Relaxed structures from a DFT study of H2S adsorbed on β-Si3N4(0001) with 6.0 NH2 and 6.0 NH per nm²

They can include metastable forms and reference structures, such as a clean host or a free molecule. Learned potentials proposed many of the starting structures, and made any amorphous part.

A slab (H47N69SSi45), relaxed in r2SCAN+rVV10 with the first 60 atoms held:
162
Lattice="13.1581 0 0 -6.5791 11.3953 0 0 0 26" pbc="T T F"
H 10.907 0.976 5
H 6.859 1.361 5
H 1.971 1.461 5
H 4.328 4.775 5
H 0.28 5.159 5
H 8.55 5.26 5
H -2.251 8.573 5
H 6.859 8.957 5
H 1.971 9.058 5
H 4.546 1.866 5.36
H -0.657 2.727 5.36
H 9.268 3.005 5.359
H -2.033 5.664 5.36
H 5.922 6.525 5.36
H 2.689 6.803 5.359
H 4.546 9.463 5.36
H -0.657 10.323 5.36
H -3.89 10.602 5.359
N 8.772 0 6.197
Si 10.487 0.212 6.197
Si 7.731 1.379 6.197
Si 1.52 2.207 6.197
N -0.203 2.392 6.197
N 4.609 2.426 6.197
N 8.752 2.779 6.197
N 2.193 3.798 6.197
Si 3.908 4.011 6.197
Si 1.152 5.177 6.197
Si 8.099 6.006 6.197
N -1.97 6.225 6.197
N 6.376 6.191 6.197
N 2.173 6.577 6.197
N -4.386 7.597 6.197
Si -2.672 7.809 6.197
Si 7.731 8.975 6.197
Si 1.52 9.804 6.197
N -0.203 9.989 6.197
N 4.609 10.023 6.197
N -4.406 10.375 6.197
N 4.386 0 7.649
N 10.985 1.02 7.649
N 1.97 1.372 7.649
N 6.782 1.406 7.649
Si 5.059 1.591 7.649
Si -1.152 2.42 7.649
Si 9.251 3.586 7.649
N -2.193 3.799 7.649
N 4.406 4.818 7.649
N 0.203 5.205 7.649
N 8.549 5.171 7.649
Si -1.52 5.389 7.649
Si 5.427 6.218 7.649
Si 2.672 7.384 7.649
N 4.386 7.597 7.649
N -2.173 8.617 7.649
N 1.97 8.969 7.649
N 6.782 9.003 7.649
Si 5.059 9.188 7.649
Si -1.152 10.017 7.649
Si -3.908 11.183 7.649
N 8.772 0 9.132
Si 10.493 0.2 9.102
Si 7.738 1.39 9.1
Si 1.506 2.208 9.102
N -0.219 2.391 9.095
N 4.617 2.413 9.095
N 8.759 2.792 9.095
N 2.193 3.799 9.13
Si 3.914 3.999 9.102
Si 1.159 5.189 9.102
Si 8.085 6.006 9.102
N -1.962 6.211 9.095
N 6.36 6.19 9.095
N 2.181 6.591 9.095
N -4.386 7.597 9.131
Si -2.665 7.797 9.101
Si 7.738 8.987 9.102
Si 1.506 9.805 9.102
N -0.219 9.989 9.095
N 4.617 10.01 9.095
N -4.398 10.389 9.095
N 10.99 1.002 10.557
N 1.952 1.377 10.556
N 6.793 1.418 10.555
Si 5.073 1.588 10.556
Si -1.162 2.407 10.557
Si 9.248 3.603 10.556
N -2.192 3.798 10.649
N 4.412 4.801 10.556
N 0.216 5.217 10.556
N 8.531 5.174 10.557
Si -1.503 5.385 10.556
Si 5.417 6.207 10.557
Si 2.667 7.399 10.557
N 4.386 7.596 10.649
N -2.169 8.6 10.555
N 1.953 8.974 10.557
N 6.795 9.016 10.557
Si 5.075 9.183 10.557
Si -1.164 10.005 10.555
Si -3.914 11.2 10.557
N 4.385 0.001 10.652
N -0.157 2.417 11.939
N 4.566 2.454 11.94
N 8.756 2.723 11.938
N 6.423 6.219 11.939
N -2.016 6.251 11.937
N 2.173 6.524 11.938
N -0.155 10.017 11.934
N 4.561 10.048 11.939
N -4.405 10.321 11.938
Si 10.478 0.226 12.021
Si 7.727 1.361 12.01
Si 1.537 2.208 12.023
Si 3.897 4.027 12.019
Si 1.144 5.16 12.02
Si 8.118 6.008 12.02
Si -2.681 7.823 12.018
Si 7.723 8.96 12.021
Si 1.539 9.804 12.022
N 8.771 0 12.185
N 2.194 3.798 12.181
N -4.385 7.598 12.182
H 4.133 1.823 12.615
H 9.517 2.672 12.616
H -0.497 3.093 12.623
H -2.429 5.619 12.622
H 2.928 6.481 12.622
H 6.084 6.897 12.621
H 4.149 9.416 12.625
H -3.653 10.283 12.625
H -0.507 10.667 12.632
N 10.916 1.127 13.429
N 6.726 1.328 13.437
N 2.112 1.382 13.42
N 4.337 4.928 13.427
N 0.144 5.088 13.427
N 8.681 5.177 13.426
N -2.233 8.718 13.428
N 6.723 8.889 13.429
N 2.093 8.974 13.432
H 6.101 2.122 13.521
H 1.837 0.426 13.586
H 11.897 1.332 13.561
H 8.377 4.223 13.559
H 5.314 5.143 13.564
H -0.521 5.834 13.569
H 1.78 8.022 13.56
H -1.247 8.875 13.582
H 6.06 9.639 13.562
H 10.493 0.792 14.284
H 7.282 1.224 14.278
H 2.155 1.913 14.276
H 3.897 4.621 14.282
H 0.632 4.857 14.28
H 8.623 5.71 14.282
H -2.68 8.4 14.277
H 7.225 8.687 14.283
H 2.004 9.506 14.287
H 5.207 0.168 14.623
S -1.987 11.049 15.713
H 5.054 0.639 16.501

A slab (H47N69SSi45), relaxed in r2SCAN+rVV10 with the first 60 atoms held:
162
Lattice="13.1581 0 0 -6.5791 11.3953 0 0 0 26" pbc="T T F"
H 10.907 0.976 5
H 6.859 1.361 5
H 1.971 1.461 5
H 4.328 4.775 5
H 0.28 5.159 5
H 8.55 5.26 5
H -2.251 8.573 5
H 6.859 8.957 5
H 1.971 9.058 5
H 4.546 1.866 5.36
H -0.657 2.727 5.36
H 9.268 3.005 5.359
H -2.033 5.664 5.36
H 5.922 6.525 5.36
H 2.689 6.803 5.359
H 4.546 9.463 5.36
H -0.657 10.323 5.36
H -3.89 10.602 5.359
N 8.772 0 6.197
Si 10.487 0.212 6.197
Si 7.731 1.379 6.197
Si 1.52 2.207 6.197
N -0.203 2.392 6.197
N 4.609 2.426 6.197
N 8.752 2.779 6.197
N 2.193 3.798 6.197
Si 3.908 4.011 6.197
Si 1.152 5.177 6.197
Si 8.099 6.006 6.197
N -1.97 6.225 6.197
N 6.376 6.191 6.197
N 2.173 6.577 6.197
N -4.386 7.597 6.197
Si -2.672 7.809 6.197
Si 7.731 8.975 6.197
Si 1.52 9.804 6.197
N -0.203 9.989 6.197
N 4.609 10.023 6.197
N -4.406 10.375 6.197
N 4.386 0 7.649
N 10.985 1.02 7.649
N 1.97 1.372 7.649
N 6.782 1.406 7.649
Si 5.059 1.591 7.649
Si -1.152 2.42 7.649
Si 9.251 3.586 7.649
N -2.193 3.799 7.649
N 4.406 4.818 7.649
N 0.203 5.205 7.649
N 8.549 5.171 7.649
Si -1.52 5.389 7.649
Si 5.427 6.218 7.649
Si 2.672 7.384 7.649
N 4.386 7.597 7.649
N -2.173 8.617 7.649
N 1.97 8.969 7.649
N 6.782 9.003 7.649
Si 5.059 9.188 7.649
Si -1.152 10.017 7.649
Si -3.908 11.183 7.649
N 8.772 0.003 9.13
Si 10.493 0.202 9.103
Si 7.737 1.392 9.103
Si 1.505 2.207 9.103
N -0.22 2.39 9.095
N 4.62 2.414 9.097
N 8.76 2.793 9.095
N 2.193 3.797 9.125
Si 3.912 3.998 9.1
Si 1.157 5.184 9.102
Si 8.085 6.006 9.102
N -1.961 6.211 9.095
N 6.36 6.19 9.095
N 2.18 6.588 9.098
N -4.386 7.597 9.131
Si -2.664 7.797 9.102
Si 7.74 8.988 9.101
Si 1.507 9.809 9.1
N -0.218 9.989 9.095
N 4.617 10.011 9.095
N -4.398 10.39 9.095
Si 2.669 7.405 10.55
N 10.992 1.002 10.558
N 1.952 1.38 10.557
N 6.796 1.418 10.559
Si 5.076 1.591 10.561
Si -1.16 2.409 10.56
Si 9.247 3.601 10.557
N 4.402 4.806 10.551
N 0.216 5.205 10.555
N 8.532 5.173 10.556
Si -1.502 5.384 10.556
Si 5.414 6.206 10.555
N -2.168 8.601 10.556
N 1.963 8.983 10.555
N 6.796 9.015 10.555
Si 5.078 9.185 10.554
Si -1.166 10.007 10.555
Si -3.914 11.202 10.558
N 4.386 0.004 10.652
N -2.193 3.797 10.65
N 4.387 7.6 10.651
N -0.155 2.417 11.942
N 4.574 2.461 11.946
N 8.753 2.724 11.94
N 6.426 6.223 11.932
N -2.015 6.252 11.936
N 2.146 6.535 11.924
N -0.159 10.012 11.937
N 4.567 10.051 11.938
N -4.406 10.318 11.934
Si 10.482 0.23 12.022
Si 7.724 1.362 12.024
Si 1.54 2.208 12.028
Si 3.89 4.023 12.015
Si 1.134 5.161 12.028
Si 8.119 6.006 12.018
Si -2.681 7.825 12.02
Si 7.725 8.957 12.017
Si 1.534 9.812 12.014
N 2.189 3.806 12.171
N -4.385 7.595 12.183
N 2.199 11.394 12.186
H 4.143 1.829 12.623
H 9.51 2.682 12.621
H -0.5 3.082 12.633
H -2.428 5.62 12.621
H 6.091 6.894 12.623
H 4.203 9.412 12.64
H -3.655 10.283 12.622
H -0.495 10.691 12.62
H 2.601 6.866 12.762
N 10.919 1.126 13.431
N 6.726 1.278 13.43
N 2.116 1.373 13.415
N 0.155 5.117 13.441
N 8.674 5.174 13.426
N -2.247 8.727 13.427
N 6.723 8.89 13.43
N 4.444 4.747 13.501
H 5.456 4.823 13.518
N 2.045 8.969 13.453
H 1.811 0.423 13.561
H 11.896 1.334 13.581
H 6.038 2 13.581
H 8.376 4.219 13.562
H -0.536 5.842 13.566
H -1.273 8.951 13.567
H 6.098 9.669 13.579
H 4.091 5.678 13.689
H 1.473 8.181 13.73
H 2.146 9.593 14.243
H 10.462 0.842 14.285
H 7.208 1.038 14.285
H 2.169 1.893 14.281
H 0.629 4.889 14.304
H 8.626 5.706 14.283
H -2.685 8.417 14.283
H 7.235 8.673 14.275
H 3.419 4.085 14.967
S 2.477 3.826 15.949
H 3.352 4.015 16.948

A slab (H47N69SSi45), relaxed in r2SCAN+rVV10 with the first 60 atoms held:
162
Lattice="13.1581 0 0 -6.5791 11.3953 0 0 0 26" pbc="T T F"
H 10.907 0.976 5
H 6.859 1.361 5
H 1.971 1.461 5
H 4.328 4.775 5
H 0.28 5.159 5
H 8.55 5.26 5
H -2.251 8.573 5
H 6.859 8.957 5
H 1.971 9.058 5
H 4.546 1.866 5.36
H -0.657 2.727 5.36
H 9.268 3.005 5.359
H -2.033 5.664 5.36
H 5.922 6.525 5.36
H 2.689 6.803 5.359
H 4.546 9.463 5.36
H -0.657 10.323 5.36
H -3.89 10.602 5.359
N 8.772 0 6.197
Si 10.487 0.212 6.197
Si 7.731 1.379 6.197
Si 1.52 2.207 6.197
N -0.203 2.392 6.197
N 4.609 2.426 6.197
N 8.752 2.779 6.197
N 2.193 3.798 6.197
Si 3.908 4.011 6.197
Si 1.152 5.177 6.197
Si 8.099 6.006 6.197
N -1.97 6.225 6.197
N 6.376 6.191 6.197
N 2.173 6.577 6.197
N -4.386 7.597 6.197
Si -2.672 7.809 6.197
Si 7.731 8.975 6.197
Si 1.52 9.804 6.197
N -0.203 9.989 6.197
N 4.609 10.023 6.197
N -4.406 10.375 6.197
N 4.386 0 7.649
N 10.985 1.02 7.649
N 1.97 1.372 7.649
N 6.782 1.406 7.649
Si 5.059 1.591 7.649
Si -1.152 2.42 7.649
Si 9.251 3.586 7.649
N -2.193 3.799 7.649
N 4.406 4.818 7.649
N 0.203 5.205 7.649
N 8.549 5.171 7.649
Si -1.52 5.389 7.649
Si 5.427 6.218 7.649
Si 2.672 7.384 7.649
N 4.386 7.597 7.649
N -2.173 8.617 7.649
N 1.97 8.969 7.649
N 6.782 9.003 7.649
Si 5.059 9.188 7.649
Si -1.152 10.017 7.649
Si -3.908 11.183 7.649
N 8.773 0 9.129
Si 10.494 0.201 9.104
Si 7.737 1.387 9.101
Si 1.505 2.207 9.103
N -0.221 2.391 9.097
N 4.618 2.413 9.096
N 8.759 2.791 9.095
N 2.193 3.798 9.13
Si 3.914 3.998 9.102
Si 1.16 5.189 9.102
Si 8.085 6.01 9.1
N -1.962 6.211 9.095
N 6.36 6.189 9.095
N 2.18 6.591 9.096
N -4.385 7.598 9.128
Si -2.664 7.798 9.102
Si 7.739 8.988 9.101
Si 1.506 9.805 9.103
N -0.219 9.989 9.095
N 4.619 10.011 9.094
N -4.398 10.39 9.095
Si 9.245 3.607 10.548
N 10.988 1.002 10.562
N 1.95 1.375 10.558
N 6.796 1.416 10.556
Si 5.076 1.587 10.558
Si -1.165 2.406 10.56
N 4.41 4.801 10.557
N 0.216 5.215 10.556
N 8.536 5.181 10.553
Si -1.503 5.386 10.556
Si 5.414 6.206 10.556
Si 2.666 7.403 10.558
N 4.386 7.596 10.649
N -2.167 8.599 10.556
N 1.953 8.976 10.557
N 6.797 9.011 10.555
Si 5.078 9.182 10.553
Si -1.162 10.005 10.557
Si -3.911 11.198 10.557
N 4.387 0 10.65
N 10.963 3.799 10.655
N -0.16 2.426 11.945
N 4.567 2.455 11.941
N 8.73 2.734 11.927
N 6.421 6.216 11.938
N -2.014 6.252 11.938
N 2.17 6.525 11.937
N -0.155 10.011 11.938
N 4.572 10.05 11.932
N -4.406 10.32 11.937
Si 10.473 0.216 12.027
Si 7.718 1.358 12.023
Si 1.539 2.207 12.022
Si 3.898 4.026 12.021
Si 1.146 5.161 12.018
Si 8.115 6.01 12.015
Si -2.679 7.826 12.021
Si 7.724 8.958 12.02
Si 1.54 9.803 12.026
N 8.771 0.003 12.179
N 2.193 3.797 12.182
N -4.383 7.595 12.182
H 4.154 1.822 12.626
H -0.473 3.141 12.604
H -2.411 5.618 12.629
H 2.918 6.494 12.628
H 6.082 6.893 12.62
H 4.18 9.418 12.628
H -3.655 10.285 12.625
H -0.505 10.672 12.629
H 9.393 2.865 12.68
N 6.74 1.296 13.439
N 2.099 1.375 13.429
N 4.333 4.931 13.429
N 0.142 5.086 13.426
N 8.654 5.171 13.438
N -2.241 8.724 13.43
N 6.724 8.89 13.427
N 2.103 8.98 13.429
N 10.997 0.932 13.515
H 11.912 1.365 13.494
H 1.775 0.429 13.571
H 6.063 2.024 13.61
H 8.204 4.287 13.632
H 5.311 5.139 13.567
H -0.508 5.846 13.568
H 1.778 8.042 13.608
H -1.262 8.919 13.582
H 6.093 9.664 13.581
H 10.346 1.501 14.035
H 7.187 0.972 14.284
H 2.036 1.913 14.282
H 3.898 4.611 14.284
H 0.642 4.869 14.277
H 8.643 5.756 14.263
H -2.698 8.431 14.281
H 7.217 8.671 14.283
H 2.172 9.528 14.276
H 4.467 10.898 14.991
H 4.388 8.96 15.238
S 4.415 10.03 16.051
